Relaxed structures from a DFT study of interstitial K at the Lomer edge dislocation in Si (Fd-3m)

They can include metastable forms and reference structures, such as a clean host or a free molecule. Learned potentials proposed many of the starting structures, and made any amorphous part.

The defect in the dipole's cell (KSi560, charge +3), relaxed in r2SCAN:
561
Lattice="19.118 -19.3038 -1.9265 19.1181 19.3038 1.9234 0 0 15.3992" pbc="T T T"
Si 19.209 -17.244 -0.001
Si 21.221 -15.861 -0.003
Si 17.407 -15.826 0.001
Si 15.9 -11.671 -0.003
Si 19.632 -11.734 -0.004
Si 23.468 -11.733 -0.004
Si 12.129 -11.545 -0.002
Si 25.447 -10.372 -0.003
Si 10.196 -10.281 -0.001
Si 14.056 -10.283 -0.003
Si 17.789 -10.31 -0.005
Si 21.553 -10.342 -0.004
Si 8.268 -6.465 -0.002
Si 12.11 -6.465 -0.003
Si 15.82 -6.301 -0.005
Si 19.524 -6.188 -0.005
Si 23.387 -6.17 -0.004
Si 27.336 -6.058 -0.003
Si 31.291 -6.059 -0.003
Si 10.191 -5.229 -0.002
Si 6.486 -5.013 -0.001
Si 13.896 -5.013 -0.003
Si 17.576 -4.804 -0.004
Si 21.39 -4.801 -0.004
Si 25.278 -4.746 -0.003
Si 33.348 -4.747 -0.003
Si 29.313 -4.632 -0.003
K 29.315 -1.287 -0.003
Si 8.999 -1.237 -0.002
Si 11.378 -1.237 -0.002
Si 5.417 -0.758 -0.001
Si 14.962 -0.757 -0.003
Si 1.555 -0.704 -0.001
Si 18.829 -0.704 -0.003
Si 22.692 -0.665 -0.003
Si 35.935 -0.665 -0.004
Si 26.557 -0.47 -0.003
Si 32.073 -0.469 -0.002
Si 18.855 -18.587 1.923
Si 17.591 -14.475 1.926
Si 21.4 -14.493 1.922
Si 19.539 -13.099 1.922
Si 23.398 -13.133 1.921
Si 15.839 -12.978 1.926
Si 10.191 -9.003 1.923
Si 14.05 -9.001 1.922
Si 17.784 -8.976 1.921
Si 21.549 -8.952 1.921
Si 25.443 -8.941 1.923
Si 29.313 -8.935 1.923
Si 8.259 -7.737 1.924
Si 12.128 -7.737 1.923
Si 15.897 -7.612 1.921
Si 19.628 -7.554 1.921
Si 23.467 -7.569 1.922
Si 27.371 -7.499 1.925
Si 10.188 -3.986 1.922
Si 6.583 -3.714 1.924
Si 13.793 -3.714 1.921
Si 17.371 -3.45 1.92
Si 21.193 -3.432 1.921
Si 25.113 -3.356 1.924
Si 33.515 -3.358 1.925
Si 8.502 -2.468 1.923
Si 11.875 -2.468 1.923
Si 4.988 -2.087 1.924
Si 15.392 -2.086 1.922
Si 19.186 -2.043 1.923
Si 23.03 -2.013 1.925
Si 35.596 -2.013 1.924
Si 7.94 1.901 1.923
Si 12.44 1.9 1.923
Si 3.944 2.026 1.924
Si 16.439 2.024 1.924
Si 20.297 2.057 1.925
Si 24.088 2.123 1.941
Si 34.542 2.126 1.938
Si 10.19 3.116 1.923
Si 6.046 3.348 1.923
Si 14.337 3.346 1.925
Si 18.285 3.439 1.926
Si 22.106 3.475 1.93
Si 25.685 3.754 1.932
Si 32.947 3.754 1.929
Si 29.316 4.029 1.933
Si 8.256 7.482 1.923
Si 12.13 7.481 1.924
Si 16.037 7.569 1.925
Si 19.874 7.567 1.926
Si 23.605 7.632 1.925
Si 27.377 7.759 1.923
Si 10.193 8.922 1.924
Si 14.057 8.93 1.924
Si 17.952 8.959 1.925
Si 21.717 8.991 1.926
Si 25.453 9.02 1.924
Si 23.679 13.001 1.924
Si 16.12 13.131 1.924
Si 19.979 13.113 1.924
Si 18.116 14.502 1.924
Si 21.927 14.497 1.924
Si 29.316 -3.256 2.033
Si 26.972 -1.897 1.956
Si 31.658 -1.897 1.957
Si 27.613 2.529 1.959
Si 31.018 2.53 1.959
Si 19.206 -17.246 3.848
Si 21.218 -15.863 3.846
Si 17.397 -15.834 3.848
Si 19.633 -11.733 3.847
Si 23.468 -11.733 3.847
Si 25.447 -10.373 3.848
Si 10.197 -10.28 3.85
Si 14.057 -10.282 3.849
Si 17.79 -10.309 3.847
Si 21.554 -10.341 3.846
Si 8.268 -6.463 3.848
Si 12.11 -6.463 3.846
Si 15.821 -6.3 3.845
Si 19.526 -6.187 3.845
Si 23.389 -6.17 3.849
Si 10.191 -5.228 3.848
Si 6.485 -5.012 3.849
Si 13.896 -5.011 3.847
Si 17.578 -4.803 3.846
Si 21.392 -4.8 3.847
Si 8.998 -1.236 3.848
Si 11.378 -1.237 3.848
Si 5.414 -0.758 3.849
Si 14.964 -0.757 3.847
Si 1.548 -0.704 3.85
Si 18.836 -0.703 3.848
Si 7.544 0.554 3.848
Si 12.836 0.553 3.849
Si 3.606 0.675 3.849
Si 16.779 0.674 3.849
Si 28.123 1.245 3.847
Si 30.509 1.245 3.848
Si 10.192 4.575 3.849
Si 6.171 4.744 3.848
Si 14.214 4.742 3.85
Si 8.231 6.037 3.848
Si 12.153 6.036 3.849
Si 25.451 10.302 3.849
Si 23.607 11.69 3.849
Si 18.311 15.87 3.849
Si 22.126 15.851 3.849
Si 20.317 17.26 3.848
Si 15.901 -11.669 3.85
Si 12.13 -11.543 3.851
Si 27.328 -6.068 3.86
Si 31.299 -6.069 3.861
Si 25.279 -4.745 3.854
Si 29.314 -4.661 3.931
Si 33.347 -4.746 3.855
Si 22.71 -0.662 3.851
Si 35.916 -0.662 3.85
Si 26.642 -0.53 3.866
Si 31.988 -0.53 3.866
Si 20.654 0.716 3.85
Si 24.516 0.778 3.857
Si 34.116 0.78 3.854
Si 18.105 4.808 3.851
Si 21.917 4.825 3.855
Si 25.599 5.043 3.859
Si 33.03 5.044 3.856
Si 29.315 5.264 3.86
Si 16.106 6.168 3.85
Si 19.968 6.201 3.852
Si 23.672 6.325 3.855
Si 27.39 6.49 3.852
Si 31.242 6.49 3.85
Si 17.956 10.349 3.85
Si 21.72 10.326 3.851
Si 14.064 10.361 3.85
Si 16.039 11.732 3.85
Si 19.876 11.747 3.85
Si 12.136 11.804 3.852
Si 18.85 -18.588 5.772
Si 17.588 -14.479 5.77
Si 21.398 -14.494 5.77
Si 19.536 -13.101 5.77
Si 23.395 -13.136 5.77
Si 15.83 -12.988 5.77
Si 10.191 -8.999 5.772
Si 14.052 -8.997 5.771
Si 17.786 -8.973 5.77
Si 21.55 -8.952 5.771
Si 25.441 -8.945 5.777
Si 29.312 -8.935 5.774
Si 8.259 -7.735 5.774
Si 12.128 -7.735 5.772
Si 15.899 -7.61 5.771
Si 19.63 -7.552 5.771
Si 23.467 -7.57 5.774
Si 27.366 -7.503 5.784
Si 10.188 -3.985 5.772
Si 6.581 -3.713 5.774
Si 13.795 -3.713 5.771
Si 17.377 -3.449 5.77
Si 21.208 -3.43 5.771
Si 25.157 -3.341 5.774
Si 33.47 -3.342 5.775
Si 29.315 -3.113 5.783
Si 8.501 -2.468 5.773
Si 11.876 -2.468 5.773
Si 4.985 -2.087 5.774
Si 15.395 -2.086 5.772
Si 19.195 -2.044 5.773
Si 23.054 -2.016 5.773
Si 35.572 -2.016 5.773
Si 27.055 -1.896 5.776
Si 31.575 -1.896 5.776
Si 7.94 1.901 5.773
Si 12.441 1.9 5.773
Si 3.943 2.026 5.774
Si 16.441 2.024 5.774
Si 20.301 2.056 5.774
Si 24.099 2.107 5.779
Si 34.532 2.109 5.777
Si 27.627 2.482 5.772
Si 31.005 2.483 5.772
Si 10.19 3.115 5.773
Si 6.045 3.348 5.772
Si 14.338 3.345 5.774
Si 18.288 3.437 5.775
Si 22.116 3.466 5.777
Si 25.705 3.727 5.773
Si 32.928 3.727 5.77
Si 29.316 3.998 5.77
Si 8.257 7.482 5.774
Si 12.131 7.481 5.774
Si 16.037 7.568 5.775
Si 19.873 7.567 5.777
Si 23.605 7.633 5.778
Si 27.377 7.761 5.776
Si 10.194 8.922 5.775
Si 14.058 8.929 5.776
Si 17.951 8.96 5.776
Si 21.717 8.992 5.777
Si 25.453 9.022 5.776
Si 23.678 13.003 5.774
Si 16.119 13.132 5.777
Si 19.977 13.115 5.774
Si 18.113 14.502 5.775
Si 21.925 14.498 5.774
Si 19.206 -17.246 7.695
Si 21.218 -15.863 7.695
Si 17.398 -15.834 7.693
Si 15.901 -11.67 7.69
Si 19.632 -11.734 7.693
Si 23.465 -11.737 7.696
Si 12.13 -11.544 7.691
Si 25.443 -10.38 7.696
Si 10.196 -10.28 7.696
Si 14.057 -10.282 7.694
Si 17.789 -10.31 7.692
Si 21.553 -10.343 7.695
Si 8.268 -6.463 7.698
Si 12.11 -6.463 7.697
Si 15.822 -6.299 7.695
Si 19.528 -6.186 7.695
Si 23.393 -6.165 7.696
Si 27.346 -6.04 7.697
Si 31.281 -6.041 7.697
Si 10.191 -5.228 7.698
Si 6.485 -5.012 7.699
Si 13.897 -5.011 7.697
Si 17.579 -4.803 7.696
Si 21.395 -4.8 7.696
Si 25.286 -4.741 7.696
Si 33.34 -4.742 7.697
Si 29.314 -4.58 7.697
Si 8.998 -1.236 7.698
Si 11.378 -1.237 7.698
Si 5.412 -0.758 7.699
Si 14.966 -0.757 7.696
Si 1.544 -0.704 7.699
Si 18.839 -0.703 7.697
Si 22.718 -0.663 7.696
Si 35.909 -0.663 7.696
Si 26.666 -0.542 7.697
Si 31.965 -0.542 7.696
Si 7.543 0.554 7.698
Si 12.837 0.552 7.698
Si 3.603 0.674 7.698
Si 16.781 0.673 7.699
Si 20.659 0.714 7.698
Si 24.532 0.769 7.698
Si 34.101 0.77 7.695
Si 28.125 1.248 7.696
Si 30.507 1.248 7.696
Si 10.192 4.573 7.698
Si 6.17 4.743 7.697
Si 14.215 4.741 7.699
Si 18.107 4.807 7.699
Si 21.92 4.822 7.699
Si 25.608 5.027 7.697
Si 33.02 5.028 7.695
Si 29.315 5.243 7.695
Si 8.231 6.035 7.698
Si 12.153 6.034 7.698
Si 16.108 6.166 7.699
Si 19.971 6.199 7.7
Si 23.681 6.315 7.699
Si 27.395 6.479 7.697
Si 31.237 6.479 7.695
Si 17.956 10.349 7.7
Si 21.718 10.329 7.7
Si 25.449 10.307 7.698
Si 14.066 10.357 7.704
Si 16.039 11.732 7.702
Si 19.874 11.749 7.7
Si 23.606 11.692 7.699
Si 12.14 11.8 7.711
Si 18.296 15.872 7.699
Si 22.12 15.852 7.699
Si 20.308 17.259 7.698
Si 18.855 -18.587 9.62
Si 17.591 -14.475 9.615
Si 21.399 -14.494 9.62
Si 19.539 -13.099 9.618
Si 23.396 -13.136 9.621
Si 15.838 -12.979 9.615
Si 10.191 -9.002 9.621
Si 14.05 -9.001 9.619
Si 17.784 -8.976 9.618
Si 21.549 -8.953 9.619
Si 25.44 -8.945 9.616
Si 29.313 -8.935 9.619
Si 8.259 -7.737 9.623
Si 12.128 -7.737 9.621
Si 15.897 -7.612 9.62
Si 19.628 -7.554 9.619
Si 23.467 -7.57 9.618
Si 27.366 -7.503 9.61
Si 10.188 -3.985 9.623
Si 6.581 -3.713 9.624
Si 13.795 -3.713 9.621
Si 17.377 -3.449 9.62
Si 21.209 -3.43 9.62
Si 25.158 -3.341 9.618
Si 33.47 -3.342 9.62
Si 29.315 -3.113 9.61
Si 8.501 -2.468 9.623
Si 11.876 -2.468 9.623
Si 4.985 -2.087 9.624
Si 15.395 -2.086 9.622
Si 19.196 -2.044 9.622
Si 23.054 -2.015 9.621
Si 35.572 -2.016 9.62
Si 27.055 -1.896 9.618
Si 31.575 -1.896 9.617
Si 7.94 1.901 9.622
Si 12.441 1.9 9.623
Si 3.943 2.025 9.622
Si 16.441 2.024 9.623
Si 20.301 2.056 9.621
Si 24.099 2.107 9.616
Si 34.532 2.109 9.613
Si 27.627 2.482 9.62
Si 31.005 2.482 9.62
Si 10.19 3.115 9.623
Si 6.045 3.347 9.622
Si 14.338 3.345 9.624
Si 18.288 3.437 9.624
Si 22.116 3.466 9.622
Si 25.705 3.727 9.622
Si 32.928 3.727 9.619
Si 29.316 3.998 9.621
Si 8.256 7.48 9.623
Si 12.131 7.479 9.623
Si 16.04 7.564 9.624
Si 19.874 7.567 9.623
Si 23.605 7.633 9.618
Si 27.377 7.76 9.616
Si 10.193 8.919 9.623
Si 14.061 8.922 9.624
Si 17.952 8.958 9.624
Si 21.717 8.992 9.623
Si 25.453 9.021 9.621
Si 23.677 13.003 9.624
Si 16.114 13.136 9.624
Si 19.975 13.115 9.624
Si 18.111 14.502 9.624
Si 21.924 14.498 9.624
Si 19.209 -17.245 11.544
Si 21.221 -15.862 11.545
Si 17.407 -15.826 11.54
Si 15.9 -11.671 11.543
Si 19.632 -11.734 11.544
Si 23.468 -11.734 11.545
Si 12.129 -11.545 11.544
Si 25.447 -10.373 11.544
Si 10.196 -10.281 11.546
Si 14.056 -10.283 11.545
Si 17.789 -10.31 11.544
Si 21.553 -10.342 11.544
Si 8.268 -6.464 11.548
Si 12.11 -6.465 11.546
Si 15.821 -6.301 11.544
Si 19.526 -6.188 11.544
Si 23.389 -6.17 11.542
Si 27.328 -6.068 11.533
Si 31.299 -6.069 11.533
Si 10.191 -5.229 11.547
Si 6.485 -5.013 11.549
Si 13.896 -5.012 11.546
Si 17.577 -4.804 11.545
Si 21.392 -4.8 11.544
Si 25.279 -4.745 11.538
Si 29.314 -4.661 11.463
Si 33.347 -4.747 11.539
Si 8.999 -1.236 11.547
Si 11.378 -1.237 11.548
Si 5.414 -0.758 11.548
Si 14.964 -0.757 11.546
Si 1.548 -0.704 11.548
Si 18.836 -0.703 11.545
Si 22.71 -0.661 11.543
Si 35.917 -0.662 11.542
Si 26.643 -0.53 11.528
Si 31.989 -0.53 11.526
Si 7.544 0.554 11.547
Si 12.836 0.553 11.548
Si 3.606 0.675 11.548
Si 16.779 0.674 11.548
Si 20.654 0.716 11.547
Si 24.517 0.779 11.54
Si 34.116 0.78 11.536
Si 28.123 1.245 11.545
Si 30.509 1.245 11.545
Si 10.192 4.573 11.548
Si 6.171 4.743 11.547
Si 14.214 4.741 11.549
Si 18.106 4.807 11.549
Si 21.917 4.825 11.543
Si 25.599 5.043 11.535
Si 33.029 5.043 11.533
Si 29.315 5.264 11.531
Si 8.231 6.035 11.548
Si 12.153 6.034 11.548
Si 16.107 6.166 11.55
Si 19.969 6.201 11.548
Si 23.673 6.325 11.544
Si 27.39 6.49 11.542
Si 31.242 6.49 11.54
Si 17.957 10.348 11.548
Si 21.72 10.326 11.548
Si 25.451 10.302 11.546
Si 14.066 10.357 11.543
Si 16.039 11.731 11.546
Si 19.876 11.747 11.548
Si 23.608 11.69 11.548
Si 12.141 11.8 11.537
Si 18.296 15.872 11.548
Si 22.12 15.852 11.548
Si 20.308 17.259 11.547
Si 29.316 -3.256 13.361
Si 26.972 -1.897 13.438
Si 31.658 -1.896 13.437
Si 27.613 2.529 13.433
Si 31.018 2.529 13.433
Si 18.865 -18.584 13.471
Si 17.589 -14.476 13.47
Si 21.399 -14.493 13.47
Si 19.538 -13.1 13.47
Si 23.397 -13.133 13.47
Si 15.836 -12.98 13.47
Si 10.191 -9.003 13.472
Si 14.051 -9.001 13.47
Si 17.784 -8.975 13.469
Si 21.549 -8.953 13.469
Si 25.443 -8.942 13.469
Si 29.312 -8.935 13.471
Si 8.259 -7.738 13.473
Si 12.128 -7.738 13.471
Si 15.897 -7.612 13.47
Si 19.629 -7.554 13.469
Si 23.467 -7.57 13.469
Si 27.37 -7.499 13.468
Si 10.188 -3.986 13.472
Si 6.583 -3.714 13.474
Si 13.793 -3.714 13.47
Si 17.371 -3.451 13.469
Si 21.193 -3.433 13.47
Si 25.113 -3.356 13.468
Si 33.515 -3.358 13.469
Si 8.502 -2.468 13.472
Si 11.875 -2.468 13.473
Si 4.989 -2.087 13.473
Si 15.392 -2.086 13.472
Si 19.186 -2.043 13.472
Si 23.03 -2.013 13.469
Si 35.596 -2.013 13.468
Si 7.941 1.901 13.472
Si 12.441 1.9 13.473
Si 3.945 2.026 13.472
Si 16.439 2.024 13.473
Si 20.298 2.057 13.471
Si 24.089 2.123 13.455
Si 34.542 2.125 13.452
Si 10.19 3.115 13.473
Si 6.046 3.348 13.472
Si 14.337 3.346 13.474
Si 18.286 3.439 13.475
Si 22.106 3.475 13.47
Si 25.686 3.753 13.463
Si 32.947 3.753 13.46
Si 29.316 4.028 13.458
Si 8.257 7.482 13.472
Si 12.131 7.481 13.473
Si 16.037 7.568 13.473
Si 19.874 7.566 13.474
Si 23.606 7.632 13.471
Si 27.377 7.759 13.469
Si 10.194 8.922 13.472
Si 14.058 8.929 13.472
Si 17.952 8.959 13.473
Si 21.718 8.991 13.474
Si 25.454 9.02 13.472
Si 23.678 13.001 13.473
Si 16.119 13.132 13.471
Si 19.978 13.114 13.473
Si 18.114 14.502 13.472
Si 21.926 14.497 13.473
Si 7.545 0.554 15.397
Si 12.834 0.553 15.398
Si 3.609 0.676 15.398
Si 16.775 0.674 15.399
Si 20.644 0.718 15.398
Si 24.462 0.816 15.398
Si 34.17 0.818 15.395
Si 28.064 1.375 15.396
Si 30.566 1.375 15.396
Si 10.192 4.574 15.398
Si 6.171 4.744 15.397
Si 14.214 4.742 15.399
Si 18.105 4.808 15.399
Si 21.919 4.824 15.399
Si 25.603 5.04 15.397
Si 33.025 5.041 15.394
Si 29.315 5.256 15.395
Si 8.231 6.037 15.397
Si 12.153 6.036 15.398
Si 16.106 6.168 15.399
Si 19.97 6.201 15.4
Si 23.675 6.323 15.399
Si 27.392 6.488 15.396
Si 31.239 6.487 15.395
Si 17.956 10.348 15.398
Si 21.72 10.326 15.399
Si 25.451 10.302 15.397
Si 14.064 10.361 15.397
Si 16.039 11.732 15.397
Si 19.876 11.747 15.398
Si 23.607 11.69 15.398
Si 12.136 11.804 15.395
Si 18.311 15.869 15.398
Si 22.126 15.851 15.398
Si 20.318 17.259 15.397
